Relaxed structures from a DFT study of these cases:
- a 2-atom Ir cluster on bare α-Al2O3(0001)
- a single Ir adatom on bare α-Al2O3(0001)
- a 3-atom Ir cluster on bare α-Al2O3(0001)
- a 4-atom Ir cluster on bare α-Al2O3(0001)
- a 5-atom Ir cluster on bare α-Al2O3(0001)
- a 6-atom Ir cluster on bare α-Al2O3(0001)

They can include metastable forms and reference structures, such as a clean host or a free molecule. Learned potentials proposed many of the starting structures, and made any amorphous part.

A slab (Al56Ir2O84), relaxed in r2SCAN+rVV10 with the first 35 atoms held:
142
Lattice="12.5758 0 0 -6.2879 10.891 0 0 0 25.3" pbc="T T F"
Al 0.001 0 2
Al 8.085 1.556 2
Al 3.594 3.112 2
Al -0.897 4.668 2
Al 7.187 6.224 2
Al 2.696 7.78 2
Al -1.796 9.336 2
O 11.002 0.59 2.137
O 1.299 1.069 2.137
O 3.871 1.453 2.137
O 6.511 2.146 2.137
O 9.383 2.625 2.137
O -0.621 3.009 2.137
O 2.019 3.702 2.137
O 4.892 4.181 2.137
O 7.464 4.565 2.137
O -2.472 5.258 2.137
O 0.401 5.737 2.137
O 2.972 6.121 2.137
O 5.612 6.814 2.137
O -4.091 7.293 2.137
O -1.519 7.677 2.137
O 1.121 8.369 2.137
O 3.994 8.848 2.137
O 6.565 9.233 2.137
O -3.37 9.925 2.137
O -0.498 10.404 2.137
O 2.074 10.789 2.137
Al 5.39 1.038 3.002
Al 0.899 2.593 3.002
Al 8.984 4.149 3.002
Al 4.492 5.705 3.002
Al 0.001 7.261 3.002
Al -4.49 8.817 3.002
Al 3.594 10.373 3.002
Al 2.695 0.52 3.274
Al 10.78 2.077 3.285
Al 6.291 3.631 3.282
Al 1.795 5.187 3.284
Al -2.694 6.739 3.283
Al 5.389 8.297 3.284
Al 0.901 9.855 3.284
O 4.28 0.059 4.272
O 6.796 0.559 4.287
O 9.592 0.932 4.292
O -0.223 1.62 4.274
O 2.297 2.117 4.268
O 5.11 2.494 4.267
O 7.872 3.176 4.281
O 10.379 3.674 4.278
O 0.61 4.049 4.283
O 3.38 4.739 4.274
O 5.893 5.232 4.284
O 8.695 5.602 4.281
O -1.111 6.284 4.287
O 1.404 6.785 4.289
O 4.205 7.161 4.289
O 6.969 7.841 4.289
O -3.089 8.332 4.275
O -0.281 8.709 4.28
O 2.48 9.399 4.291
O 4.995 9.892 4.288
O -4.781 10.26 4.274
Al 3.594 3.12 5.142
Al -1.788 9.329 5.148
Al 12.57 0.003 5.159
Al 8.089 1.566 5.19
Al -0.906 4.664 5.185
Al 7.189 6.216 5.179
Al 2.696 7.781 5.187
Al 5.418 1.038 5.589
Al 0.884 2.616 5.605
Al 8.985 4.144 5.588
Al 4.492 5.713 5.59
Al 0.009 7.25 5.591
Al -4.501 8.796 5.579
Al 3.585 10.38 5.597
O 1.105 0.949 6.412
O 3.882 1.671 6.405
O -3.191 9.805 6.431
O 8.357 0.105 6.504
O 11.177 0.48 6.486
O 6.697 2.04 6.468
O 9.2 2.535 6.495
O -0.631 3.229 6.458
O 2.213 3.588 6.458
O 4.714 4.089 6.467
O 7.474 4.77 6.483
O -2.305 5.142 6.485
O 0.222 5.636 6.492
O 2.986 6.328 6.493
O 5.789 6.712 6.489
O 8.3 7.193 6.48
O -1.511 7.877 6.474
O 1.289 8.258 6.496
O 3.812 8.765 6.495
O 6.601 9.45 6.515
O -0.697 10.301 6.478
Al 2.698 0.534 7.215
Al 10.801 2.086 7.5
Al 6.284 3.619 7.473
Al 1.787 5.154 7.505
Al -2.691 6.723 7.472
Al 5.397 8.311 7.492
Al 0.881 9.87 7.505
Al 3.595 3.122 7.711
Al -1.79 9.319 7.719
Al 0.004 0.05 7.752
Al 8.059 1.552 7.783
Al -0.868 4.637 7.779
Al 7.182 6.223 7.761
Al 2.69 7.78 7.771
O 4.057 0 8.55
O 2.408 1.962 8.477
O 9.599 1.14 8.636
O -0.343 1.567 8.598
O 5.09 2.677 8.587
O 7.672 3.083 8.637
O -2.017 3.559 8.644
O 0.64 4.192 8.627
O 3.197 4.613 8.627
O 6.056 5.114 8.621
O 8.703 5.812 8.629
O -1.293 6.182 8.623
O 1.577 6.665 8.641
O 4.217 7.37 8.637
O 6.793 7.751 8.648
O -2.91 8.237 8.611
O -0.295 8.922 8.636
O 2.293 9.316 8.639
O 5.2 9.806 8.639
O -4.69 10.487 8.626
O 6.89 0.471 8.657
Al 8.98 4.148 8.745
Al 4.481 5.704 8.77
Al 0 7.258 8.764
Al 3.609 10.374 8.772
Al -4.479 8.793 8.853
Al 5.335 1.065 9.059
Al 0.884 2.604 9.286
Ir 2.724 0.731 10.144
Ir 1.667 2.072 11.604

A slab (Al56Ir2O84, net moment 4 μB), relaxed in r2SCAN+rVV10 with the first 35 atoms held:
142
Lattice="12.5758 0 0 -6.2879 10.891 0 0 0 25.3" pbc="T T F"
Al 0.001 0 2
Al 8.085 1.556 2
Al 3.594 3.112 2
Al -0.897 4.668 2
Al 7.187 6.224 2
Al 2.696 7.78 2
Al -1.796 9.336 2
O 11.002 0.59 2.137
O 1.299 1.069 2.137
O 3.871 1.453 2.137
O 6.511 2.146 2.137
O 9.383 2.625 2.137
O -0.621 3.009 2.137
O 2.019 3.702 2.137
O 4.892 4.181 2.137
O 7.464 4.565 2.137
O -2.472 5.258 2.137
O 0.401 5.737 2.137
O 2.972 6.121 2.137
O 5.612 6.814 2.137
O -4.091 7.293 2.137
O -1.519 7.677 2.137
O 1.121 8.369 2.137
O 3.994 8.848 2.137
O 6.565 9.233 2.137
O -3.37 9.925 2.137
O -0.498 10.404 2.137
O 2.074 10.789 2.137
Al 5.39 1.038 3.002
Al 0.899 2.593 3.002
Al 8.984 4.149 3.002
Al 4.492 5.705 3.002
Al 0.001 7.261 3.002
Al -4.49 8.817 3.002
Al 3.594 10.373 3.002
Al 2.694 0.518 3.284
Al 10.782 2.076 3.286
Al 6.289 3.632 3.277
Al 1.798 5.189 3.286
Al -2.693 6.742 3.282
Al 5.389 8.298 3.284
Al 0.9 9.851 3.284
O 4.276 0.06 4.286
O 6.793 0.556 4.28
O 9.6 0.931 4.281
O -0.215 1.619 4.29
O 2.301 2.114 4.288
O 5.101 2.481 4.277
O 7.873 3.168 4.276
O 10.388 3.67 4.288
O 0.61 4.043 4.291
O 3.37 4.732 4.275
O 5.89 5.228 4.267
O 8.702 5.603 4.27
O -1.109 6.289 4.28
O 1.398 6.788 4.278
O 4.202 7.161 4.282
O 6.973 7.848 4.272
O -3.089 8.342 4.28
O -0.288 8.717 4.284
O 2.482 9.397 4.287
O 4.997 9.897 4.288
O -4.779 10.272 4.286
Al 7.185 6.227 5.144
Al 0.001 0.001 5.186
Al 8.097 1.551 5.157
Al 3.588 3.117 5.167
Al -0.895 4.678 5.187
Al 2.69 7.776 5.186
Al -1.798 9.328 5.178
Al 5.383 1.024 5.568
Al 0.892 2.6 5.594
Al 9.004 4.15 5.598
Al 4.479 5.725 5.604
Al 0.006 7.257 5.586
Al -4.494 8.82 5.583
Al 3.602 10.363 5.59
O 4.694 4.066 6.418
O 7.467 4.775 6.415
O 8.376 0.1 6.478
O 11.169 0.477 6.498
O 1.114 0.983 6.492
O 3.904 1.658 6.506
O 6.688 2.03 6.456
O 9.185 2.523 6.486
O -0.619 3.216 6.504
O 2.195 3.589 6.491
O -2.279 5.151 6.462
O 0.221 5.648 6.495
O 2.964 6.339 6.461
O 5.806 6.702 6.453
O 8.306 7.199 6.462
O -1.505 7.885 6.48
O 1.291 8.256 6.486
O 3.815 8.748 6.493
O 6.579 9.436 6.492
O -3.198 9.814 6.48
O -0.681 10.319 6.49
Al 6.27 3.649 7.268
Al 2.693 0.523 7.485
Al 10.765 2.095 7.508
Al 1.822 5.196 7.501
Al -2.695 6.728 7.465
Al 5.384 8.262 7.498
Al 0.909 9.838 7.478
Al 8.1 1.547 7.731
Al 7.196 6.223 7.707
Al 3.6 3.154 7.765
Al -0.914 4.666 7.777
Al 2.727 7.749 7.778
Al -1.802 9.326 7.76
Al 6.279 10.889 7.769
O 6.019 5.081 8.495
O 6.974 0.464 8.614
O 9.592 1.144 8.642
O -0.402 1.532 8.637
O 2.495 2.019 8.633
O 5.17 2.707 8.604
O 7.688 3.125 8.591
O 0.623 4.253 8.635
O 3.249 4.673 8.617
O 8.703 5.791 8.566
O -1.304 6.196 8.635
O 1.581 6.671 8.645
O 4.236 7.306 8.626
O 6.793 7.718 8.629
O -2.924 8.219 8.617
O -0.276 8.924 8.625
O 2.304 9.293 8.625
O 5.171 9.771 8.64
O -4.771 10.476 8.631
O -2.207 10.848 8.633
Al 5.384 1.017 8.697
O -2.069 3.585 8.659
Al 0.003 7.261 8.743
Al -4.498 8.811 8.747
Al 0.909 2.594 8.759
Al 3.596 10.37 8.758
Al 8.983 4.21 9.13
Al 4.506 5.706 9.232
Ir 6.642 3.883 10.248
Ir 5.451 5.352 11.558

A slab (Al56Ir2O84, net moment 2 μB), relaxed in r2SCAN+rVV10 with the first 35 atoms held:
142
Lattice="12.5758 0 0 -6.2879 10.891 0 0 0 25.3" pbc="T T F"
Al 0.001 0 2
Al 8.085 1.556 2
Al 3.594 3.112 2
Al -0.897 4.668 2
Al 7.187 6.224 2
Al 2.696 7.78 2
Al -1.796 9.336 2
O 11.002 0.59 2.137
O 1.299 1.069 2.137
O 3.871 1.453 2.137
O 6.511 2.146 2.137
O 9.383 2.625 2.137
O -0.621 3.009 2.137
O 2.019 3.702 2.137
O 4.892 4.181 2.137
O 7.464 4.565 2.137
O -2.472 5.258 2.137
O 0.401 5.737 2.137
O 2.972 6.121 2.137
O 5.612 6.814 2.137
O -4.091 7.293 2.137
O -1.519 7.677 2.137
O 1.121 8.369 2.137
O 3.994 8.848 2.137
O 6.565 9.233 2.137
O -3.37 9.925 2.137
O -0.498 10.404 2.137
O 2.074 10.789 2.137
Al 5.39 1.038 3.002
Al 0.899 2.593 3.002
Al 8.984 4.149 3.002
Al 4.492 5.705 3.002
Al 0.001 7.261 3.002
Al -4.49 8.817 3.002
Al 3.594 10.373 3.002
Al 2.696 0.521 3.284
Al 10.782 2.075 3.278
Al 6.287 3.632 3.283
Al 1.799 5.185 3.281
Al -2.694 6.744 3.282
Al 5.391 8.297 3.281
Al 0.897 9.853 3.281
O 4.277 0.063 4.287
O 6.788 0.559 4.282
O 9.59 0.933 4.279
O -0.214 1.618 4.274
O 2.304 2.115 4.282
O 5.102 2.488 4.287
O 7.867 3.175 4.281
O 10.379 3.678 4.276
O 0.616 4.046 4.273
O 3.385 4.734 4.276
O 5.896 5.23 4.281
O 8.697 5.603 4.287
O -1.119 6.286 4.283
O 1.401 6.786 4.28
O 4.206 7.157 4.281
O 6.975 7.841 4.283
O -3.088 8.34 4.285
O -0.289 8.713 4.285
O 2.48 9.397 4.282
O 4.995 9.893 4.274
O -4.774 10.264 4.277
Al 8.075 1.554 5.166
Al 3.593 3.12 5.182
Al -0.891 4.666 5.16
Al 7.185 6.227 5.181
Al 2.697 7.774 5.177
Al -1.797 9.337 5.183
Al -6.28 10.889 5.156
Al 5.38 1.04 5.591
Al 0.916 2.595 5.605
Al 8.976 4.162 5.578
Al 4.496 5.704 5.584
Al 0.001 7.264 5.585
Al -4.484 8.815 5.589
Al 3.587 10.359 5.575
O 11.18 0.471 6.438
O -0.63 3.229 6.428
O 8.376 0.111 6.479
O 1.106 0.962 6.468
O 3.874 1.66 6.495
O 6.688 2.035 6.479
O 9.199 2.537 6.463
O 2.218 3.598 6.453
O 4.714 4.09 6.481
O 7.473 4.774 6.479
O -2.305 5.118 6.516
O 0.216 5.643 6.46
O 2.987 6.331 6.475
O 5.79 6.702 6.48
O 8.308 7.193 6.484
O -1.509 7.88 6.484
O 1.298 8.262 6.478
O 3.811 8.752 6.474
O 6.576 9.437 6.472
O -3.2 9.815 6.491
O -0.683 10.312 6.486
Al 10.784 2.062 7.314
Al 2.677 0.543 7.503
Al 6.284 3.635 7.479
Al 1.809 5.178 7.464
Al -2.687 6.738 7.488
Al 5.394 8.3 7.473
Al 0.9 9.854 7.481
Al -0.854 4.657 7.738
Al -6.274 10.889 7.729
Al 8.083 1.556 7.751
Al 3.568 3.11 7.773
Al 7.197 6.224 7.763
Al 2.699 7.784 7.758
Al -1.801 9.341 7.765
O -0.398 1.589 8.513
O 6.969 0.453 8.629
O 9.637 1.152 8.594
O 2.426 2.028 8.645
O 5.111 2.698 8.624
O 7.708 3.082 8.619
O 0.659 4.233 8.556
O 3.203 4.645 8.628
O 6.077 5.118 8.63
O 8.718 5.797 8.636
O -1.287 6.168 8.625
O 1.578 6.675 8.616
O 4.222 7.372 8.623
O 6.794 7.753 8.622
O -2.915 8.226 8.634
O -0.276 8.915 8.626
O 2.305 9.315 8.627
O 5.174 9.805 8.608
O -4.782 10.486 8.635
O -2.202 10.866 8.635
O -1.978 3.505 8.665
Al 5.389 1.04 8.776
Al 9.004 4.146 8.807
Al 4.502 5.712 8.768
Al 0.002 7.254 8.78
Al -4.488 8.827 8.783
Al 3.602 10.378 8.821
Al 0.907 2.646 9.166
Ir -1.157 2.267 10.379
Ir -0.712 2.014 12.559

A slab (Al56Ir2O84, net moment 2 μB), relaxed in PBEsol with the first 35 atoms held:
142
Lattice="12.5758 0 0 -6.2879 10.891 0 0 0 25.3" pbc="T T F"
Al 0.001 0 2
Al 8.085 1.556 2
Al 3.594 3.112 2
Al -0.897 4.668 2
Al 7.187 6.224 2
Al 2.696 7.78 2
Al -1.796 9.336 2
O 11.002 0.59 2.137
O 1.299 1.069 2.137
O 3.871 1.453 2.137
O 6.511 2.146 2.137
O 9.383 2.625 2.137
O -0.621 3.009 2.137
O 2.019 3.702 2.137
O 4.892 4.181 2.137
O 7.464 4.565 2.137
O -2.472 5.258 2.137
O 0.401 5.737 2.137
O 2.972 6.121 2.137
O 5.612 6.814 2.137
O -4.091 7.293 2.137
O -1.519 7.677 2.137
O 1.121 8.369 2.137
O 3.994 8.848 2.137
O 6.565 9.233 2.137
O -3.37 9.925 2.137
O -0.498 10.404 2.137
O 2.074 10.789 2.137
Al 5.39 1.038 3.002
Al 0.899 2.593 3.002
Al 8.984 4.149 3.002
Al 4.492 5.705 3.002
Al 0.001 7.261 3.002
Al -4.49 8.817 3.002
Al 3.594 10.373 3.002
Al 2.693 0.518 3.295
Al 10.782 2.076 3.298
Al 6.29 3.633 3.288
Al 1.797 5.189 3.298
Al -2.693 6.742 3.293
Al 5.388 8.298 3.296
Al 0.9 9.85 3.295
O 4.275 0.061 4.293
O 6.793 0.554 4.288
O 9.604 0.929 4.289
O -0.215 1.621 4.3
O 2.302 2.111 4.3
O 5.102 2.482 4.286
O 7.87 3.168 4.287
O 10.388 3.667 4.297
O 0.612 4.044 4.302
O 3.37 4.734 4.284
O 5.888 5.227 4.276
O 8.703 5.601 4.278
O -1.11 6.292 4.288
O 1.397 6.788 4.286
O 4.207 7.162 4.295
O 6.968 7.849 4.283
O -3.091 8.341 4.286
O -0.286 8.72 4.295
O 2.481 9.397 4.296
O 4.996 9.895 4.297
O -4.778 10.273 4.294
Al 0.001 0.001 5.201
Al 8.101 1.547 5.171
Al 3.589 3.12 5.181
Al -0.896 4.679 5.202
Al 7.185 6.225 5.152
Al 2.689 7.776 5.2
Al -1.802 9.327 5.192
Al 5.383 1.022 5.566
Al 0.891 2.601 5.61
Al 9.004 4.15 5.614
Al 4.477 5.726 5.621
Al 0.007 7.259 5.599
Al -4.497 8.822 5.599
Al 3.605 10.36 5.604
O 4.699 4.073 6.437
O 7.461 4.776 6.436
O 8.382 0.097 6.498
O 11.165 0.479 6.521
O 1.114 0.984 6.512
O 3.915 1.654 6.532
O 6.685 2.018 6.47
O 9.183 2.521 6.503
O -0.62 3.216 6.527
O 2.197 3.591 6.509
O -2.277 5.154 6.474
O 0.221 5.652 6.515
O 2.96 6.341 6.476
O 5.806 6.686 6.492
O 8.31 7.198 6.467
O -1.504 7.889 6.496
O 1.289 8.256 6.508
O 3.819 8.748 6.516
O 6.575 9.437 6.508
O -3.199 9.816 6.495
O -0.68 10.331 6.518
Al 6.275 3.63 7.283
Al 2.689 0.523 7.515
Al 10.76 2.1 7.541
Al 1.821 5.201 7.528
Al -2.688 6.734 7.483
Al 5.386 8.261 7.534
Al 0.914 9.839 7.51
Al 7.213 6.239 7.723
Al 12.564 -0.001 7.795
Al 8.102 1.55 7.764
Al 3.598 3.165 7.795
Al -0.922 4.667 7.807
Al 2.731 7.746 7.805
Al -1.805 9.329 7.79
O 6.979 0.46 8.639
Al 5.379 1.022 8.586
O 5.171 2.724 8.61
O 7.668 3.13 8.608
O 3.247 4.684 8.645
O 6.048 5.072 8.578
O 8.714 5.811 8.581
O -2.919 8.216 8.648
O 9.593 1.155 8.682
O -0.414 1.532 8.672
O 2.501 2.019 8.661
O 10.492 3.59 8.693
O 0.621 4.265 8.667
O -1.311 6.198 8.666
O 1.591 6.667 8.684
Al 0.006 7.263 8.732
O 4.241 7.301 8.661
O 6.793 7.721 8.651
O -0.275 8.934 8.656
O 2.299 9.286 8.661
O 5.178 9.764 8.676
Al 3.597 10.37 8.745
O -4.774 10.488 8.668
O -2.22 10.848 8.664
Al 0.907 2.597 8.759
Al -4.496 8.817 8.778
Al 8.956 4.224 9.161
Al 4.467 5.718 9.348
Ir 6.585 4.049 10.218
Ir 5.405 5.368 11.625

A slab (Al56Ir2O84, net moment 2 μB), relaxed in rev-vdW-DF2 with the first 35 atoms held:
142
Lattice="12.5758 0 0 -6.2879 10.891 0 0 0 25.3" pbc="T T F"
Al 0.001 0 2
Al 8.085 1.556 2
Al 3.594 3.112 2
Al -0.897 4.668 2
Al 7.187 6.224 2
Al 2.696 7.78 2
Al -1.796 9.336 2
O 11.002 0.59 2.137
O 1.299 1.069 2.137
O 3.871 1.453 2.137
O 6.511 2.146 2.137
O 9.383 2.625 2.137
O -0.621 3.009 2.137
O 2.019 3.702 2.137
O 4.892 4.181 2.137
O 7.464 4.565 2.137
O -2.472 5.258 2.137
O 0.401 5.737 2.137
O 2.972 6.121 2.137
O 5.612 6.814 2.137
O -4.091 7.293 2.137
O -1.519 7.677 2.137
O 1.121 8.369 2.137
O 3.994 8.848 2.137
O 6.565 9.233 2.137
O -3.37 9.925 2.137
O -0.498 10.404 2.137
O 2.074 10.789 2.137
Al 5.39 1.038 3.002
Al 0.899 2.593 3.002
Al 8.984 4.149 3.002
Al 4.492 5.705 3.002
Al 0.001 7.261 3.002
Al -4.49 8.817 3.002
Al 3.594 10.373 3.002
Al 2.693 0.518 3.303
Al 10.782 2.076 3.305
Al 6.289 3.632 3.297
Al 1.797 5.188 3.306
Al -2.692 6.742 3.302
Al 5.388 8.299 3.303
Al 0.9 9.851 3.303
O 4.274 0.06 4.302
O 6.793 0.553 4.297
O 9.602 0.932 4.301
O -0.217 1.62 4.309
O 2.299 2.112 4.305
O 5.103 2.484 4.296
O 7.871 3.17 4.297
O 10.389 3.667 4.306
O 0.612 4.046 4.309
O 3.371 4.733 4.294
O 5.891 5.227 4.288
O 8.703 5.602 4.29
O -1.111 6.29 4.299
O 1.399 6.786 4.297
O 4.207 7.162 4.305
O 6.967 7.848 4.294
O -3.09 8.34 4.297
O -0.285 8.718 4.302
O 2.481 9.399 4.306
O 4.996 9.895 4.306
O -4.779 10.273 4.304
Al 0 0.002 5.211
Al 8.096 1.548 5.182
Al 3.588 3.115 5.19
Al -0.895 4.678 5.211
Al 7.187 6.226 5.167
Al 2.69 7.778 5.21
Al -1.798 9.328 5.2
Al 5.38 1.021 5.598
Al 0.892 2.6 5.628
Al 9.004 4.15 5.628
Al 4.478 5.724 5.635
Al 0.008 7.258 5.619
Al -4.496 8.824 5.618
Al 3.603 10.364 5.625
O 8.375 0.1 6.519
O 11.168 0.484 6.538
O 1.115 0.98 6.527
O 3.894 1.661 6.53
O 6.692 2.023 6.485
O 9.188 2.524 6.526
O -0.621 3.216 6.541
O 2.196 3.596 6.524
O 4.704 4.074 6.461
O 7.46 4.774 6.462
O -2.278 5.156 6.497
O 0.224 5.647 6.531
O 2.961 6.339 6.497
O 5.803 6.686 6.517
O 8.309 7.197 6.488
O -1.507 7.887 6.514
O 1.293 8.261 6.524
O 3.821 8.747 6.531
O 6.571 9.436 6.526
O -3.196 9.821 6.514
O -0.678 10.316 6.525
Al 6.276 3.623 7.308
Al 2.693 0.527 7.523
Al 1.821 5.199 7.541
Al -2.688 6.737 7.5
Al 0.91 9.843 7.52
Al 10.766 2.098 7.553
Al 5.386 8.266 7.55
Al 7.212 6.238 7.748
Al 12.568 -0.001 7.814
Al 8.099 1.554 7.784
Al 3.596 3.159 7.807
Al -0.914 4.669 7.824
Al 2.727 7.753 7.821
Al -1.801 9.333 7.803
O 5.163 2.713 8.636
O 7.674 3.136 8.646
O 6.043 5.073 8.626
O 8.715 5.808 8.611
O 6.978 0.466 8.68
O 9.591 1.154 8.711
O -0.405 1.532 8.701
O 2.499 2.02 8.691
O -2.069 3.588 8.718
O 0.623 4.26 8.697
O 3.247 4.679 8.668
O -1.305 6.199 8.695
O 1.586 6.673 8.71
O 4.237 7.306 8.687
O 6.795 7.722 8.684
O -2.918 8.224 8.677
O -0.277 8.934 8.688
O 2.301 9.293 8.688
O 5.175 9.772 8.706
O -4.77 10.482 8.693
O -2.21 10.853 8.693
Al 5.384 1.026 8.798
Al 0.005 7.267 8.838
Al 3.596 10.374 8.847
Al 0.909 2.597 8.857
Al -4.495 8.815 8.866
Al 8.976 4.221 9.192
Al 4.454 5.724 9.375
Ir 6.603 4.066 10.284
Ir 5.403 5.414 11.672

A slab (Al56Ir2O84, net moment 2 μB), relaxed in PBEsol with the first 35 atoms held:
142
Lattice="12.5758 0 0 -6.2879 10.891 0 0 0 25.3" pbc="T T F"
Al 0.001 0 2
Al 8.085 1.556 2
Al 3.594 3.112 2
Al -0.897 4.668 2
Al 7.187 6.224 2
Al 2.696 7.78 2
Al -1.796 9.336 2
O 11.002 0.59 2.137
O 1.299 1.069 2.137
O 3.871 1.453 2.137
O 6.511 2.146 2.137
O 9.383 2.625 2.137
O -0.621 3.009 2.137
O 2.019 3.702 2.137
O 4.892 4.181 2.137
O 7.464 4.565 2.137
O -2.472 5.258 2.137
O 0.401 5.737 2.137
O 2.972 6.121 2.137
O 5.612 6.814 2.137
O -4.091 7.293 2.137
O -1.519 7.677 2.137
O 1.121 8.369 2.137
O 3.994 8.848 2.137
O 6.565 9.233 2.137
O -3.37 9.925 2.137
O -0.498 10.404 2.137
O 2.074 10.789 2.137
Al 5.39 1.038 3.002
Al 0.899 2.593 3.002
Al 8.984 4.149 3.002
Al 4.492 5.705 3.002
Al 0.001 7.261 3.002
Al -4.49 8.817 3.002
Al 3.594 10.373 3.002
Al 2.696 0.521 3.297
Al 10.782 2.075 3.291
Al 6.287 3.632 3.296
Al 1.799 5.185 3.295
Al -2.694 6.744 3.295
Al 5.391 8.297 3.294
Al 0.897 9.853 3.295
O 4.275 0.064 4.296
O 6.787 0.556 4.292
O 9.592 0.934 4.289
O -0.215 1.62 4.284
O 2.303 2.113 4.292
O 5.104 2.489 4.297
O 7.866 3.176 4.291
O 10.377 3.676 4.286
O 0.618 4.047 4.283
O 3.384 4.736 4.285
O 5.896 5.228 4.29
O 8.699 5.603 4.297
O -1.12 6.287 4.294
O 1.4 6.784 4.29
O 4.208 7.158 4.29
O 6.973 7.842 4.293
O -3.088 8.338 4.295
O -0.287 8.713 4.295
O 2.478 9.398 4.292
O 4.995 9.891 4.284
O -4.772 10.264 4.286
Al 8.075 1.553 5.179
Al 3.593 3.12 5.195
Al -0.892 4.665 5.173
Al 7.185 6.226 5.194
Al 2.697 7.774 5.19
Al -1.797 9.337 5.197
Al -6.279 10.889 5.168
Al 5.38 1.04 5.604
Al 0.915 2.595 5.621
Al 8.975 4.161 5.593
Al 4.496 5.704 5.598
Al 0.002 7.264 5.599
Al -4.484 8.815 5.603
Al 3.587 10.359 5.59
O -0.632 3.229 6.447
O 8.377 0.111 6.499
O 11.18 0.47 6.458
O 1.106 0.961 6.485
O 3.875 1.659 6.516
O 6.685 2.034 6.499
O 9.198 2.538 6.484
O 2.218 3.6 6.47
O 4.714 4.092 6.502
O 7.474 4.773 6.5
O -2.307 5.115 6.54
O 0.217 5.644 6.483
O 2.989 6.33 6.496
O 5.788 6.701 6.501
O 8.308 7.194 6.505
O -1.507 7.879 6.505
O 1.297 8.262 6.499
O 3.811 8.754 6.494
O 6.577 9.434 6.493
O -3.202 9.813 6.512
O -0.683 10.314 6.506
Al 10.785 2.063 7.344
Al 2.675 0.544 7.53
Al 6.283 3.635 7.505
Al 1.81 5.176 7.491
Al -2.686 6.736 7.516
Al 5.394 8.3 7.499
Al 0.9 9.854 7.508
Al 8.082 1.556 7.776
Al 3.566 3.11 7.799
Al -0.852 4.655 7.766
Al 7.197 6.223 7.789
Al 2.699 7.784 7.784
Al -1.801 9.341 7.791
Al -6.274 10.889 7.753
O -0.399 1.588 8.547
O 9.64 1.162 8.627
O 0.661 4.237 8.593
O 1.585 6.668 8.649
O 5.182 9.8 8.643
O 6.977 0.448 8.663
O 2.431 2.023 8.679
O 5.111 2.707 8.658
O 7.697 3.077 8.654
O -1.972 3.502 8.707
O 3.194 4.642 8.664
O 6.084 5.112 8.665
O 8.719 5.807 8.673
O -1.295 6.163 8.66
O 4.223 7.382 8.658
O 6.786 7.75 8.656
O -2.907 8.218 8.669
O -0.275 8.924 8.66
O 2.297 9.311 8.663
O -4.781 10.495 8.669
O -2.212 10.862 8.67
Al 5.388 1.04 8.767
Al 9 4.146 8.81
Al 4.502 5.712 8.76
Al 0.001 7.254 8.772
Al -4.487 8.826 8.775
Al 3.603 10.378 8.828
Al 0.912 2.646 9.21
Ir -1.157 2.271 10.412
Ir -0.839 2.09 12.586
